Relaxed crystal structures

Sb2SiTe5 (I4/mmm), relaxed in r2SCAN+rVV10:
{"group": "I4/mmm", "cell": {"a": 4.275, "c": 25.739}, "sites": [["Sb", "4e", 0, 0, 0.3791], ["Si", "2a", 0, 0, 0], ["Te", "2b", 0, 0, 0.5], ["Te", "4d", 0, 0.5, 0.25], ["Te", "4e", 0, 0, 0.1093]]}

Sb2SiTe5 (P2/m), relaxed in r2SCAN+rVV10:
{"group": "P2/m", "cell": {"a": 7.437, "b": 4.11, "c": 17.667, "beta": 99.32}, "sites": [["Te", "1a", 0, 0, 0], ["Te", "1e", 0.5, 0.5, 0], ["Sb", "2m", 0.3691, 0, 0.1157], ["Sb", "2n", 0.869, 0.5, 0.1155], ["Te", "2m", 0.7344, 0, 0.2141], ["Te", "2n", 0.2405, 0.5, 0.2151], ["Te", "2n", 0.6102, 0.5, 0.4075], ["Si", "2n", 0.301, 0.5, 0.4485], ["Te", "2m", 0.1073, 0, 0.3949]]}

Sb2SiTe5 (R-3m), relaxed in r2SCAN+rVV10:
{"group": "R-3m", "cell": {"a": 4.07, "c": 50.666}, "sites": [["Te", "3a", 0, 0, 0], ["Si", "3b", 0, 0, 0.5], ["Sb", "6c", 0, 0, 0.3745], ["Te", "6c", 0, 0, 0.7432], ["Te", "6c", 0, 0, 0.1365]]}

Sb2SiTe5 (P-1), relaxed in r2SCAN+rVV10:
{"group": "P-1", "cell": {"a": 7.271, "b": 7.271, "c": 56.873, "alpha": 91.41, "beta": 87.76, "gamma": 119.71}, "sites": [["Si", "2i", 0.9945, 0.0013, 0.0202], ["Sb", "2i", 0.3333, 0.6667, 0], ["Te", "2i", 0.3217, 0.0022, 0.034], ["Te", "2i", 0.9909, 0.3331, 0.034], ["Te", "2i", 0.6612, 0.6726, 0.0341], ["Te", "2i", 0.6442, 0.0106, 0.0916], ["Te", "2i", 0.9739, 0.671, 0.0916], ["Te", "2i", 0.3134, 0.3414, 0.0916], ["Si", "2i", 0.6406, 0.3424, 0.1054], ["Si", "2i", 0.6296, 0.3449, 0.1459], ["Sb", "2i", 0.9684, 0.0103, 0.1257], ["Sb", "2i", 0.3017, 0.6769, 0.1256], ["Te", "2i", 0.2963, 0.0162, 0.1597], ["Te", "2i", 0.9569, 0.3459, 0.1597], ["Te", "2i", 0.626, 0.6767, 0.1597], ["Te", "2i", 0.6091, 0.0149, 0.2172], ["Te", "2i", 0.9484, 0.6848, 0.2172], ["Te", "2i", 0.2791, 0.3541, 0.2172], ["Si", "2i", 0.2756, 0.686, 0.231], ["Si", "2i", 0.2644, 0.6883, 0.2715], ["Sb", "2i", 0.9369, 0.0212, 0.2513], ["Sb", "2i", 0.6041, 0.354, 0.2513], ["Te", "2i", 0.261, 0.0199, 0.2854], ["Te", "2i", 0.9309, 0.3594, 0.2853], ["Te", "2i", 0.5914, 0.6893, 0.2854], ["Te", "2i", 0.5692, 0.0162, 0.3409], ["Te", "2i", 0.8986, 0.6773, 0.3412], ["Te", "2i", 0.2303, 0.3456, 0.3412], ["Sb", "2i", 0.8798, 0.0092, 0.3712], ["Sb", "2i", 0.2041, 0.6617, 0.3728], ["Sb", "2i", 0.5521, 0.3368, 0.3712], ["Te", "2i", 0.2059, 0.013, 0.4085], ["Te", "2i", 0.8808, 0.3491, 0.405], ["Te", "2i", 0.5435, 0.6754, 0.4085], ["Te", "2i", 0.5011, -0.0182, 0.442], ["Sb", "2i", 0.8477, 0.6577, 0.4444], ["Sb", "2i", 0.1762, 0.3292, 0.4444], ["Te", "2i", 0.8354, -0.0093, 0.4731], ["Te", "2i", 0.1385, 0.6322, 0.481], ["Te", "2i", 0.4997, 0.3264, 0.473]]}

Sb2SiTe5 (P-1), relaxed in r2SCAN+rVV10:
{"group": "P-1", "cell": {"a": 11.125, "b": 11.964, "c": 8.489, "alpha": 90.78, "beta": 100.67, "gamma": 104.41}, "sites": [["Sb", "2i", 0.2855, 0.697, 0.4484], ["Sb", "2i", 0.3404, 0.7182, 0.9604], ["Sb", "2i", 0.1129, 0.3995, 0.6444], ["Sb", "2i", 0.0786, 0.8925, 0.1526], ["Si", "2i", 0.2951, 0.0569, 0.7121], ["Si", "2i", 0.2896, 0.331, 0.1784], ["Te", "2i", 0.0905, 0.1705, 0.1666], ["Te", "2i", 0.0928, 0.6484, 0.1495], ["Te", "2i", 0.3228, 0.4484, 0.9398], ["Te", "2i", 0.3152, 0.962, 0.9737], ["Te", "2i", 0.1012, 0.1353, 0.6255], ["Te", "2i", 0.101, 0.6482, 0.6585], ["Te", "2i", 0.3205, 0.4463, 0.4443], ["Te", "2i", 0.3101, 0.956, 0.456], ["Te", "2i", 0.4756, 0.2372, 0.2493], ["Te", "2i", 0.4778, 0.2398, 0.7378]]}

Sb2SiTe5 (P1), relaxed in r2SCAN+rVV10:
{"group": "P1", "cell": {"a": 7.259, "b": 7.246, "c": 33.926, "alpha": 88.65, "beta": 92.72, "gamma": 120.04}, "sites": [["Te", "1a", 0.6667, 0, 0], ["Te", "1a", -0.0025, 0.6692, -0.0042], ["Te", "1a", 0.3282, 0.3311, -0.0041], ["Si", "1a", 0.0064, 0.0001, 0.0225], ["Si", "1a", 0.0166, 0.0002, 0.0906], ["Sb", "1a", 0.3526, 0.6686, 0.0556], ["Sb", "1a", 0.6841, 0.3319, 0.0554], ["Te", "1a", 0.3513, 0.0007, 0.1146], ["Te", "1a", 0.0153, 0.3295, 0.1136], ["Te", "1a", 0.6864, 0.671, 0.1137], ["Te", "1a", 0.6925, 0.0011, 0.2102], ["Te", "1a", 0.0223, 0.6636, 0.2097], ["Te", "1a", 0.3607, 0.3325, 0.2099], ["Si", "1a", 0.6969, 0.3326, 0.2333], ["Si", "1a", 0.7116, 0.3325, 0.3013], ["Sb", "1a", 0.0372, -0.0004, 0.2674], ["Sb", "1a", 0.3713, 0.6663, 0.2672], ["Te", "1a", 0.3861, 0.0013, 0.3247], ["Te", "1a", 0.0476, 0.3325, 0.3246], ["Te", "1a", 0.7163, 0.6639, 0.3246], ["Te", "1a", 0.7348, -0.0028, 0.4215], ["Te", "1a", 0.0724, 0.6657, 0.4214], ["Te", "1a", 0.4039, 0.3349, 0.4215], ["Si", "1a", 0.4084, 0.666, 0.4448], ["Si", "1a", 0.4231, 0.6661, 0.5128], ["Sb", "1a", 0.082, -0.0006, 0.4789], ["Sb", "1a", 0.7489, 0.3328, 0.4789], ["Te", "1a", 0.4285, -0.0026, 0.5364], ["Te", "1a", 0.0974, 0.3349, 0.5363], ["Te", "1a", 0.7595, 0.6663, 0.5361], ["Te", "1a", 0.7634, -0.0003, 0.6295], ["Te", "1a", 0.0975, 0.666, 0.6298], ["Te", "1a", 0.4311, 0.3337, 0.6296], ["Sb", "1a", 0.0944, -0.0002, 0.6817], ["Sb", "1a", 0.4297, 0.6657, 0.6816], ["Sb", "1a", 0.7639, 0.3341, 0.6817], ["Te", "1a", 0.4461, 0, 0.741], ["Te", "1a", 0.114, 0.333, 0.7406], ["Te", "1a", 0.7813, 0.6671, 0.7407], ["Sb", "1a", 0.7502, 0.0002, 0.8023], ["Sb", "1a", 0.0889, 0.664, 0.8029], ["Sb", "1a", 0.4248, 0.3364, 0.8029], ["Te", "1a", 0.1174, 0.0002, 0.8569], ["Te", "1a", 0.4486, 0.6678, 0.8562], ["Te", "1a", 0.7809, 0.3327, 0.8562], ["Te", "1a", 0.4017, 0.0005, 0.9163], ["Te", "1a", 0.0642, 0.3354, 0.9223], ["Te", "1a", 0.7294, 0.6655, 0.9224]]}

Sb2SiTe5 (P-1), relaxed in r2SCAN+rVV10:
{"group": "P-1", "cell": {"a": 7.236, "b": 7.233, "c": 46.107, "alpha": 88.5, "beta": 92.99, "gamma": 120.02}, "sites": [["Te", "1a", 0, 0, 0], ["Sb", "2i", 0.3334, 0.6667, 0], ["Te", "2i", 0.3479, -0.0002, 0.0396], ["Te", "2i", 0.0142, 0.3358, 0.0396], ["Te", "2i", 0.6779, 0.665, 0.0396], ["Te", "2i", 0.7038, 0.0021, 0.1082], ["Te", "2i", 0.0359, 0.6648, 0.1083], ["Te", "2i", 0.3731, 0.3342, 0.1082], ["Si", "2i", 0.71, 0.3336, 0.1259], ["Si", "2i", 0.7267, 0.3337, 0.176], ["Sb", "2i", 0.0515, 0.0003, 0.1504], ["Sb", "2i", 0.3848, 0.667, 0.1503], ["Te", "2i", 0.4004, 0.0019, 0.1931], ["Te", "2i", 0.0641, 0.3336, 0.1931], ["Te", "2i", 0.7325, 0.6655, 0.1931], ["Te", "2i", 0.7537, -0.0015, 0.2642], ["Te", "2i", 0.0908, 0.6667, 0.2642], ["Te", "2i", 0.4225, 0.3355, 0.2642], ["Si", "2i", 0.4281, 0.6669, 0.2816], ["Si", "2i", 0.4446, 0.6668, 0.3317], ["Sb", "2i", 0.1029, 0.0002, 0.3063], ["Sb", "2i", 0.7696, 0.3335, 0.3064], ["Te", "2i", 0.4503, -0.0015, 0.3489], ["Te", "2i", 0.1187, 0.3352, 0.3489], ["Te", "2i", 0.7819, 0.6669, 0.3489], ["Te", "2i", 0.8061, -0.0002, 0.4183], ["Te", "2i", 0.14, 0.6668, 0.4183], ["Te", "2i", 0.473, 0.3337, 0.4183], ["Sb", "2i", 0.1521, 0, 0.456], ["Sb", "2i", 0.4855, 0.6667, 0.4561], ["Sb", "2i", 0.8188, 0.3334, 0.456], ["Te", "1f", 0.5, 0, 0.5], ["Te", "2i", 0.1666, 0.3333, 0.5]]}

Sb2SiTe5 (P-1), no spin, relaxed in r2SCAN+rVV10:
{"group": "P-1", "cell": {"a": 7.318, "b": 7.256, "c": 56.859, "alpha": 91.29, "beta": 86.73, "gamma": 119.75}, "sites": [["Si", "2i", 1.0204, 0.0022, 0.0202], ["Te", "2i", 0.3305, 0.6308, -0.0016], ["Te", "2i", 0.3451, -0.0015, 0.0325], ["Te", "2i", 1.0228, 0.3371, 0.0339], ["Te", "2i", 0.7131, 0.6825, 0.0391], ["Te", "2i", 0.6902, 0.0074, 0.0919], ["Te", "2i", 1.0232, 0.6679, 0.0923], ["Te", "2i", 0.36, 0.3373, 0.0922], ["Si", "2i", 0.6843, 0.3381, 0.1058], ["Si", "2i", 0.6654, 0.3361, 0.1464], ["Sb", "2i", 1.0076, 0.0009, 0.1263], ["Sb", "2i", 0.3377, 0.6673, 0.126], ["Te", "2i", 0.3291, 0.007, 0.1603], ["Te", "2i", 0.9889, 0.3354, 0.16], ["Te", "2i", 0.661, 0.6671, 0.1603], ["Te", "2i", 0.6302, 0.0012, 0.2177], ["Te", "2i", 0.9715, 0.6717, 0.2177], ["Te", "2i", 0.3007, 0.3402, 0.2178], ["Si", "2i", 0.2942, 0.6714, 0.2315], ["Si", "2i", 0.2752, 0.6695, 0.2721], ["Sb", "2i", 0.9517, 0.0038, 0.2517], ["Sb", "2i", 0.6182, 0.3371, 0.2517], ["Te", "2i", 0.2687, 0.0008, 0.2857], ["Te", "2i", 0.939, 0.3396, 0.2858], ["Te", "2i", 0.598, 0.669, 0.2858], ["Te", "2i", 0.575, 0.0025, 0.3417], ["Te", "2i", 0.9087, 0.6694, 0.3417], ["Te", "2i", 0.2418, 0.3361, 0.3418], ["Sb", "2i", 0.8941, 0.0018, 0.3721], ["Sb", "2i", 0.2274, 0.6685, 0.3721], ["Sb", "2i", 0.5608, 0.3351, 0.3721], ["Te", "2i", 0.2106, 0.0015, 0.4075], ["Te", "2i", 0.8773, 0.3348, 0.4075], ["Te", "2i", 0.5439, 0.6681, 0.4075], ["Sb", "2i", 0.5272, 0.0011, 0.4428], ["Sb", "2i", 0.8605, 0.6677, 0.4428], ["Sb", "2i", 0.1938, 0.3344, 0.4428], ["Te", "2i", 0.8461, 0.0003, 0.4733], ["Te", "2i", 0.1794, 0.6669, 0.4733], ["Te", "2i", 0.5127, 0.3336, 0.4733]]}

Sb4Si2Te13 (P2), no spin, relaxed in r2SCAN+rVV10:
{"group": "P2", "cell": {"a": 7.025, "b": 12.39, "c": 7.12, "beta": 90.63}, "sites": [["Sb", "1a", 0, 0, 0], ["Sb", "1a", 0, 0.3257, 0], ["Sb", "1b", 0, 0.1605, 0.5], ["Sb", "1b", 0, 0.8366, 0.5], ["Si", "2e", 0.1653, 0.4955, 0.4997], ["Te", "1a", 0, 0.6699, 0], ["Te", "2e", 0.2622, 0.83, 0.8408], ["Te", "2e", 0.264, 0.1634, 0.8384], ["Te", "2e", 0.2642, 0.9971, 0.3377], ["Te", "2e", 0.2824, 0.3293, 0.3312], ["Te", "2e", 0.2821, 0.4956, 0.8343], ["Te", "2e", 0.2831, 0.6635, 0.3345]]}

Sb2SiTe5 (P-1), relaxed in r2SCAN+rVV10:
{"group": "P-1", "cell": {"a": 7.104, "b": 10.911, "c": 8.188, "alpha": 61.38, "beta": 89.73, "gamma": 108.96}, "sites": [["Si", "2i", 0.9677, 0.9333, 0.1656], ["Sb", "2i", 0.2022, 0.4028, 0.0022], ["Sb", "2i", 0.399, 0.7982, 0.0005], ["Te", "2i", 0.2139, 0.0842, 0.2836], ["Te", "2i", 0.4076, 0.4957, 0.2611], ["Te", "2i", 0.6094, 0.885, 0.2839], ["Te", "2i", 0.807, 0.2965, 0.2576], ["Te", "2i", 0.0135, 0.6869, 0.2815]]}

Sb2SiTe5 (C2/c), relaxed in r2SCAN+rVV10:
{"group": "C2/c", "cell": {"a": 7.11, "b": 20.611, "c": 14.089, "beta": 89.87}, "sites": [["Sb", "4e", 0, -0.001, 0.25], ["Sb", "4e", 0, 0.1967, 0.25], ["Sb", "4e", 0, 0.6003, 0.25], ["Sb", "4e", 0, 0.7974, 0.25], ["Si", "8f", 0.002, 0.3985, 0.1672], ["Te", "8f", 0.1613, 0.0983, 0.1205], ["Te", "8f", 0.1622, 0.3014, 0.6194], ["Te", "8f", 0.1688, 0.1025, 0.6079], ["Te", "8f", 0.1731, 0.2991, 0.1086], ["Te", "8f", 0.1727, 0.4982, 0.1087]]}
